Relaxed surfaces of Gd2TiO5 (Pnma)

Miller indices refer to the conventional cell with roughly a = 10.5 Å, b = 3.8 Å, c = 11.3 Å. A slab's termination, or an adsorbate's site, needn't be the most stable one. Unless it was free, the lattice is the bulk crystal's, which may come from another functional.

A (210) slab (24 Gd, 60 O and 12 Ti atoms), relaxed in r2SCAN:
96
Lattice="11.3379 0 0 0 12.8838 0 0 0 23.1829" pbc="T T F"
O 2.737 5.925 7.613
O 2.933 12.367 7.613
O 9.991 5.864 7.733
O 7.016 12.306 7.733
O 6.001 5.672 7.826
O 11.007 12.114 7.826
O 7.519 2.543 7.903
O 9.49 8.985 7.902
O 1.176 2.704 8.078
O 4.493 9.146 8.078
Ti 4.287 5.343 8.389
Ti 1.381 11.785 8.389
Gd 8.196 4.66 8.519
Gd 0.623 4.873 8.495
Gd 8.81 11.101 8.52
Gd 5.046 11.315 8.495
Gd 3.09 1.649 8.584
Gd 2.579 8.091 8.584
Ti 7.076 1.049 8.719
Ti 9.931 7.491 8.719
Gd 10.758 1.464 8.791
Gd 6.249 7.906 8.791
O 5.183 0.758 9.078
O 0.486 7.199 9.078
O 3.903 3.797 9.231
O 1.766 10.239 9.231
O 8.789 0.404 9.345
O 8.218 6.846 9.344
O 10.13 3.637 9.419
O 6.877 10.079 9.419
O 1.376 0.298 9.604
O 4.293 6.74 9.604
O 7.013 1.616 10.72
O 7.46 4.655 10.741
O 1.179 4.909 10.743
O 9.994 8.058 10.72
O 9.546 11.097 10.741
O 4.489 11.351 10.742
O 3.064 1.689 10.831
O 2.604 8.131 10.831
O 10.9 1.342 11.055
O 6.107 7.783 11.055
Gd 5.043 0.614 11.486
Ti 1.394 1.034 11.466
Gd 3.14 3.908 11.524
Gd 0.626 7.056 11.487
Ti 4.274 7.476 11.466
Gd 2.529 10.35 11.524
Gd 8.809 0.358 11.659
Ti 7.063 3.233 11.717
Gd 10.712 3.652 11.697
Gd 8.198 6.8 11.659
Ti 9.943 9.674 11.717
Gd 6.295 10.094 11.696
O 5.231 2.925 12.128
O 0.438 9.367 12.128
O 8.733 2.577 12.352
O 10.158 5.799 12.441
O 3.878 6.053 12.441
O 8.273 9.019 12.352
O 6.848 12.241 12.44
O 1.791 12.495 12.442
O 1.344 2.651 12.463
O 4.325 9.093 12.463
O 7.045 3.969 13.579
O 9.962 10.411 13.579
O 4.461 0.629 13.764
O 3.12 3.863 13.838
O 1.208 7.071 13.764
O 2.549 10.304 13.839
O 9.572 0.47 13.952
O 7.435 6.911 13.952
O 10.852 3.509 14.105
O 6.155 9.951 14.105
Gd 5.089 2.802 14.392
Gd 0.58 9.244 14.392
Ti 1.407 3.217 14.463
Ti 4.262 9.659 14.464
Gd 8.759 2.617 14.599
Gd 8.248 9.059 14.598
Gd 10.714 5.835 14.688
Gd 3.141 6.049 14.663
Gd 6.292 12.277 14.688
Gd 2.528 12.49 14.663
Ti 7.05 5.365 14.794
Ti 9.956 11.807 14.794
O 6.845 1.562 15.105
O 10.162 8.004 15.105
O 1.85 1.723 15.28
O 3.821 8.165 15.281
O 1.347 4.844 15.45
O 5.338 5.036 15.357
O 4.322 11.286 15.45
O 0.332 11.479 15.356
O 8.601 4.783 15.57
O 8.406 11.225 15.57

A (210) slab with OH added as an adsorbate (24 Gd, 1 H, 61 O and 12 Ti atoms, net moment 1 μB), relaxed in r2SCAN with the first 48 atoms held:
98
Lattice="11.3379 0 0 0 12.8838 0 0 0 23.1829" pbc="T T F"
O 2.737 5.925 6.363
O 2.933 12.367 6.363
O 9.991 5.864 6.483
O 7.016 12.306 6.483
O 6.001 5.672 6.576
O 11.007 12.114 6.576
O 7.519 2.543 6.653
O 9.49 8.985 6.652
O 1.176 2.704 6.828
O 4.493 9.146 6.828
Ti 4.287 5.343 7.139
Ti 1.381 11.785 7.139
Gd 0.623 4.873 7.245
Gd 5.046 11.315 7.245
Gd 3.09 1.649 7.334
Gd 8.196 4.66 7.269
Gd 2.579 8.091 7.334
Gd 8.81 11.101 7.27
Ti 7.076 1.049 7.469
Gd 10.758 1.464 7.541
Ti 9.931 7.491 7.469
Gd 6.249 7.906 7.541
O 5.183 0.758 7.828
O 0.486 7.199 7.828
O 3.903 3.797 7.981
O 1.766 10.239 7.981
O 8.789 0.404 8.095
O 8.218 6.846 8.094
O 10.13 3.637 8.169
O 6.877 10.079 8.169
O 1.376 0.298 8.354
O 4.293 6.74 8.354
O 7.013 1.616 9.47
O 7.46 4.655 9.491
O 1.179 4.909 9.493
O 9.994 8.058 9.47
O 9.546 11.097 9.491
O 4.489 11.351 9.492
O 3.064 1.689 9.581
O 2.604 8.131 9.581
O 10.9 1.342 9.805
O 6.107 7.783 9.805
Gd 5.043 0.614 10.236
Ti 1.394 1.034 10.216
Gd 0.626 7.056 10.237
Ti 4.274 7.476 10.216
Gd 3.14 3.908 10.274
Gd 2.529 10.35 10.274
Gd 8.794 0.364 10.409
Gd 10.708 3.647 10.435
Gd 8.219 6.785 10.376
Ti 7.061 3.267 10.528
Ti 9.919 9.674 10.49
Gd 6.318 10.082 10.453
O 5.215 2.919 10.879
O 0.439 9.363 10.876
O 8.744 2.577 11.1
O 8.268 9.012 11.134
O 1.342 2.647 11.219
O 10.197 5.784 11.182
O 3.846 6.059 11.19
O 4.321 9.093 11.222
O 6.838 12.236 11.199
O 1.788 12.497 11.196
O 9.973 10.404 12.331
O 7.035 3.952 12.379
O 4.456 0.616 12.525
O 7.42 6.8 12.464
O 1.209 7.086 12.529
O 3.118 3.853 12.597
O 2.541 10.313 12.592
O 9.487 0.431 12.726
O 10.853 3.506 12.852
O 6.144 9.925 12.863
Gd 0.564 9.277 13.126
Gd 5.142 2.875 13.152
Ti 1.41 3.207 13.207
Ti 4.248 9.65 13.203
Gd 8.705 2.653 13.345
Gd 10.675 5.791 13.42
Gd 3.151 6.04 13.417
Gd 6.335 12.276 13.443
Gd 2.498 12.502 13.412
Gd 8.11 8.892 13.465
Ti 9.907 11.768 13.554
Ti 7.061 5.598 13.731
O 10.162 7.953 13.79
O 6.83 1.552 13.903
O 1.811 1.713 14.038
O 3.791 8.176 14.035
O 5.309 5.056 14.076
O 0.308 11.475 14.111
O 1.337 4.843 14.19
O 4.324 11.307 14.18
O 8.666 4.806 14.261
O 8.363 11.152 14.33
O 7.183 7.237 14.914
H 6.781 7.237 15.784

A (210) slab with OH added as an adsorbate (24 Gd, 1 H, 61 O and 12 Ti atoms, net moment 1 μB), relaxed in r2SCAN with the first 48 atoms held:
98
Lattice="11.3379 0 0 0 12.8838 0 0 0 23.1829" pbc="T T F"
O 2.737 5.925 6.363
O 2.933 12.367 6.363
O 9.991 5.864 6.483
O 7.016 12.306 6.483
O 6.001 5.672 6.576
O 11.007 12.114 6.576
O 7.519 2.543 6.653
O 9.49 8.985 6.652
O 1.176 2.704 6.828
O 4.493 9.146 6.828
Ti 4.287 5.343 7.139
Ti 1.381 11.785 7.139
Gd 0.623 4.873 7.245
Gd 5.046 11.315 7.245
Gd 3.09 1.649 7.334
Gd 8.196 4.66 7.269
Gd 2.579 8.091 7.334
Gd 8.81 11.101 7.27
Ti 7.076 1.049 7.469
Gd 10.758 1.464 7.541
Ti 9.931 7.491 7.469
Gd 6.249 7.906 7.541
O 5.183 0.758 7.828
O 0.486 7.199 7.828
O 3.903 3.797 7.981
O 1.766 10.239 7.981
O 8.789 0.404 8.095
O 8.218 6.846 8.094
O 10.13 3.637 8.169
O 6.877 10.079 8.169
O 1.376 0.298 8.354
O 4.293 6.74 8.354
O 7.013 1.616 9.47
O 7.46 4.655 9.491
O 1.179 4.909 9.493
O 9.994 8.058 9.47
O 9.546 11.097 9.491
O 4.489 11.351 9.492
O 3.064 1.689 9.581
O 2.604 8.131 9.581
O 10.9 1.342 9.805
O 6.107 7.783 9.805
Gd 5.043 0.614 10.236
Ti 1.394 1.034 10.216
Gd 0.626 7.056 10.237
Ti 4.274 7.476 10.216
Gd 3.14 3.908 10.274
Gd 2.529 10.35 10.274
Gd 8.814 0.358 10.406
Gd 10.709 3.656 10.441
Gd 8.197 6.803 10.409
Gd 6.311 10.097 10.421
Ti 7.06 3.235 10.467
Ti 9.964 9.676 10.476
O 5.223 2.926 10.879
O 0.45 9.366 10.897
O 8.728 2.578 11.101
O 8.28 9.021 11.101
O 1.347 2.647 11.211
O 10.134 5.784 11.185
O 3.876 6.071 11.206
O 4.341 9.106 11.212
O 6.853 12.252 11.187
O 1.798 12.494 11.196
O 7.036 3.977 12.325
O 9.959 10.412 12.333
O 1.189 7 12.447
O 4.47 0.626 12.52
O 3.1 3.885 12.602
O 2.597 10.284 12.608
O 9.554 0.462 12.709
O 7.417 6.924 12.71
O 10.843 3.494 12.843
O 6.163 9.995 12.826
Gd 5.077 2.826 13.143
Ti 1.396 3.208 13.213
Gd 0.623 9.182 13.223
Ti 4.33 9.721 13.194
Gd 8.755 2.626 13.343
Gd 8.268 9.059 13.341
Gd 10.698 5.816 13.433
Gd 6.334 12.323 13.427
Gd 2.518 12.493 13.409
Ti 7.038 5.371 13.546
Gd 3.055 6.069 13.458
Ti 9.971 11.799 13.542
O 10.147 7.988 13.834
O 6.839 1.584 13.866
O 1.849 1.708 14.024
O 5.34 5.021 14.124
O 4.163 8.1 14.053
O 0.355 11.483 14.101
O 1.305 4.808 14.22
O 4.357 11.285 14.206
O 8.596 4.785 14.314
O 8.42 11.22 14.328
O 2.091 8.036 14.805
H 2.52 8.35 15.609

A (210) slab with OH added as an adsorbate (24 Gd, 1 H, 61 O and 12 Ti atoms, net moment 1 μB), relaxed in r2SCAN with the first 48 atoms held:
98
Lattice="11.3379 0 0 0 12.8838 0 0 0 23.1829" pbc="T T F"
O 2.737 5.925 6.363
O 2.933 12.367 6.363
O 9.991 5.864 6.483
O 7.016 12.306 6.483
O 6.001 5.672 6.576
O 11.007 12.114 6.576
O 7.519 2.543 6.653
O 9.49 8.985 6.652
O 1.176 2.704 6.828
O 4.493 9.146 6.828
Ti 4.287 5.343 7.139
Ti 1.381 11.785 7.139
Gd 0.623 4.873 7.245
Gd 5.046 11.315 7.245
Gd 3.09 1.649 7.334
Gd 8.196 4.66 7.269
Gd 2.579 8.091 7.334
Gd 8.81 11.101 7.27
Ti 7.076 1.049 7.469
Gd 10.758 1.464 7.541
Ti 9.931 7.491 7.469
Gd 6.249 7.906 7.541
O 5.183 0.758 7.828
O 0.486 7.199 7.828
O 3.903 3.797 7.981
O 1.766 10.239 7.981
O 8.789 0.404 8.095
O 8.218 6.846 8.094
O 10.13 3.637 8.169
O 6.877 10.079 8.169
O 1.376 0.298 8.354
O 4.293 6.74 8.354
O 7.013 1.616 9.47
O 7.46 4.655 9.491
O 1.179 4.909 9.493
O 9.994 8.058 9.47
O 9.546 11.097 9.491
O 4.489 11.351 9.492
O 3.064 1.689 9.581
O 2.604 8.131 9.581
O 10.9 1.342 9.805
O 6.107 7.783 9.805
Gd 5.043 0.614 10.236
Ti 1.394 1.034 10.216
Gd 0.626 7.056 10.237
Ti 4.274 7.476 10.216
Gd 3.14 3.908 10.274
Gd 2.529 10.35 10.274
Gd 8.81 0.361 10.409
Gd 10.695 3.654 10.422
Gd 8.193 6.801 10.406
Gd 6.298 10.098 10.441
Ti 7.042 3.234 10.476
Ti 9.947 9.677 10.467
O 5.218 2.924 10.897
O 0.446 9.368 10.879
O 8.727 2.579 11.102
O 8.279 9.02 11.101
O 1.327 2.662 11.213
O 10.153 5.811 11.187
O 3.87 6.051 11.196
O 4.322 9.089 11.212
O 6.872 12.226 11.185
O 1.793 12.513 11.207
O 7.046 3.969 12.334
O 9.971 10.419 12.324
O 4.48 0.557 12.446
O 1.199 7.069 12.52
O 3.072 3.841 12.61
O 2.57 10.325 12.603
O 9.592 0.484 12.709
O 7.454 6.903 12.709
O 10.842 3.554 12.828
O 6.164 9.935 12.842
Gd 0.592 9.269 13.143
Gd 5.044 2.741 13.223
Ti 1.338 3.281 13.196
Ti 4.274 9.648 13.213
Gd 8.739 2.616 13.342
Gd 8.251 9.069 13.343
Gd 10.672 5.883 13.427
Gd 3.151 6.052 13.409
Gd 6.309 12.259 13.433
Ti 7.036 5.357 13.542
Ti 9.97 11.814 13.545
Gd 2.617 12.508 13.459
O 6.859 1.546 13.835
O 10.168 8.027 13.867
O 3.823 8.149 14.025
O 1.505 1.666 14.065
O 5.313 5.04 14.101
O 0.33 11.464 14.124
O 1.31 4.847 14.205
O 4.365 11.248 14.221
O 8.585 4.778 14.33
O 8.411 11.229 14.312
O 3.578 1.578 14.807
H 3.173 1.878 15.628

A (210) slab (24 Gd, 60 O and 12 Ti atoms), relaxed in HSE06+D4 with the first 48 atoms held:
96
Lattice="11.3379 0 0 0 12.8838 0 0 0 23.1829" pbc="T T F"
O 2.737 5.925 6.363
O 2.933 12.367 6.363
O 9.991 5.864 6.483
O 7.016 12.306 6.483
O 6.001 5.672 6.576
O 11.007 12.114 6.576
O 7.519 2.543 6.653
O 9.49 8.985 6.652
O 1.176 2.704 6.828
O 4.493 9.146 6.828
Ti 4.287 5.343 7.139
Ti 1.381 11.785 7.139
Gd 0.623 4.873 7.245
Gd 5.046 11.315 7.245
Gd 3.09 1.649 7.334
Gd 8.196 4.66 7.269
Gd 2.579 8.091 7.334
Gd 8.81 11.101 7.27
Ti 7.076 1.049 7.469
Gd 10.758 1.464 7.541
Ti 9.931 7.491 7.469
Gd 6.249 7.906 7.541
O 5.183 0.758 7.828
O 0.486 7.199 7.828
O 3.903 3.797 7.981
O 1.766 10.239 7.981
O 8.789 0.404 8.095
O 8.218 6.846 8.094
O 10.13 3.637 8.169
O 6.877 10.079 8.169
O 1.376 0.298 8.354
O 4.293 6.74 8.354
O 7.013 1.616 9.47
O 7.46 4.655 9.491
O 1.179 4.909 9.493
O 9.994 8.058 9.47
O 9.546 11.097 9.491
O 4.489 11.351 9.492
O 3.064 1.689 9.581
O 2.604 8.131 9.581
O 10.9 1.342 9.805
O 6.107 7.783 9.805
Gd 5.043 0.614 10.236
Ti 1.394 1.034 10.216
Gd 0.626 7.056 10.237
Ti 4.274 7.476 10.216
Gd 3.14 3.908 10.274
Gd 2.529 10.35 10.274
Gd 8.805 0.364 10.395
Gd 10.714 3.652 10.431
Gd 8.202 6.806 10.394
Gd 6.293 10.094 10.43
Ti 7.066 3.236 10.451
Ti 9.941 9.678 10.451
O 5.241 2.927 10.858
O 0.428 9.369 10.858
O 8.729 2.582 11.076
O 8.277 9.024 11.075
O 1.345 2.647 11.197
O 10.162 5.796 11.171
O 3.878 6.061 11.174
O 4.324 9.089 11.197
O 6.844 12.238 11.171
O 1.791 12.503 11.175
O 7.048 3.969 12.294
O 9.958 10.411 12.294
O 4.46 0.632 12.494
O 1.21 7.074 12.494
O 3.12 3.859 12.568
O 2.549 10.301 12.568
O 9.573 0.462 12.673
O 7.434 6.904 12.672
O 10.857 3.507 12.828
O 6.15 9.95 12.828
Gd 5.1 2.806 13.108
Gd 0.569 9.247 13.108
Ti 1.404 3.213 13.179
Ti 4.265 9.655 13.179
Gd 8.762 2.616 13.31
Gd 8.245 9.057 13.31
Gd 10.718 5.834 13.403
Gd 3.136 6.045 13.382
Gd 6.288 12.277 13.403
Gd 2.532 12.487 13.383
Ti 7.055 5.363 13.501
Ti 9.952 11.805 13.501
O 6.85 1.56 13.803
O 10.156 8.002 13.803
O 1.832 1.726 13.98
O 3.838 8.168 13.98
O 5.356 5.034 14.064
O 0.313 11.476 14.063
O 1.347 4.841 14.154
O 4.322 11.282 14.154
O 8.592 4.782 14.272
O 8.416 11.223 14.273

A (210) slab with OH added as an adsorbate (24 Gd, 1 H, 61 O and 12 Ti atoms, net moment 1 μB), relaxed in HSE06+D4 with the first 48 atoms held:
98
Lattice="11.3379 0 0 0 12.8838 0 0 0 23.1829" pbc="T T F"
O 2.737 5.925 6.363
O 2.933 12.367 6.363
O 9.991 5.864 6.483
O 7.016 12.306 6.483
O 6.001 5.672 6.576
O 11.007 12.114 6.576
O 7.519 2.543 6.653
O 9.49 8.985 6.652
O 1.176 2.704 6.828
O 4.493 9.146 6.828
Ti 4.287 5.343 7.139
Ti 1.381 11.785 7.139
Gd 0.623 4.873 7.245
Gd 5.046 11.315 7.245
Gd 3.09 1.649 7.334
Gd 8.196 4.66 7.269
Gd 2.579 8.091 7.334
Gd 8.81 11.101 7.27
Ti 7.076 1.049 7.469
Gd 10.758 1.464 7.541
Ti 9.931 7.491 7.469
Gd 6.249 7.906 7.541
O 5.183 0.758 7.828
O 0.486 7.199 7.828
O 3.903 3.797 7.981
O 1.766 10.239 7.981
O 8.789 0.404 8.095
O 8.218 6.846 8.094
O 10.13 3.637 8.169
O 6.877 10.079 8.169
O 1.376 0.298 8.354
O 4.293 6.74 8.354
O 7.013 1.616 9.47
O 7.46 4.655 9.491
O 1.179 4.909 9.493
O 9.994 8.058 9.47
O 9.546 11.097 9.491
O 4.489 11.351 9.492
O 3.064 1.689 9.581
O 2.604 8.131 9.581
O 10.9 1.342 9.805
O 6.107 7.783 9.805
Gd 5.043 0.614 10.236
Ti 1.394 1.034 10.216
Gd 0.626 7.056 10.237
Ti 4.274 7.476 10.216
Gd 3.14 3.908 10.274
Gd 2.529 10.35 10.274
Gd 8.811 0.365 10.39
Ti 7.063 3.239 10.45
Gd 10.712 3.656 10.422
Gd 8.201 6.81 10.394
Gd 6.308 10.095 10.404
Ti 9.962 9.68 10.46
O 5.234 2.929 10.858
O 0.442 9.367 10.88
O 8.726 2.583 11.071
O 8.283 9.028 11.073
O 1.348 2.643 11.194
O 10.138 5.78 11.162
O 3.874 6.08 11.191
O 4.339 9.101 11.198
O 6.85 12.249 11.167
O 1.796 12.501 11.179
O 7.043 3.978 12.286
O 9.955 10.413 12.294
O 1.188 7 12.425
O 4.468 0.627 12.499
O 3.101 3.877 12.581
O 2.602 10.286 12.583
O 9.559 0.454 12.677
O 7.418 6.918 12.681
O 10.847 3.489 12.81
O 6.155 9.993 12.8
Gd 5.093 2.833 13.106
Ti 1.392 3.2 13.175
Gd 0.617 9.182 13.188
Ti 4.331 9.72 13.157
Gd 8.762 2.623 13.299
Gd 8.269 9.057 13.299
Gd 10.696 5.812 13.391
Gd 3.041 6.064 13.422
Gd 6.331 12.322 13.386
Gd 2.52 12.494 13.373
Ti 7.047 5.367 13.502
Ti 9.969 11.795 13.497
O 6.847 1.579 13.805
O 10.146 7.985 13.775
O 1.827 1.707 13.973
O 4.154 8.101 14.011
O 5.37 5.01 14.085
O 0.339 11.475 14.053
O 1.301 4.801 14.166
O 4.356 11.277 14.155
O 8.594 4.782 14.261
O 8.432 11.218 14.278
O 2.121 8.055 14.755
H 2.544 8.368 15.558
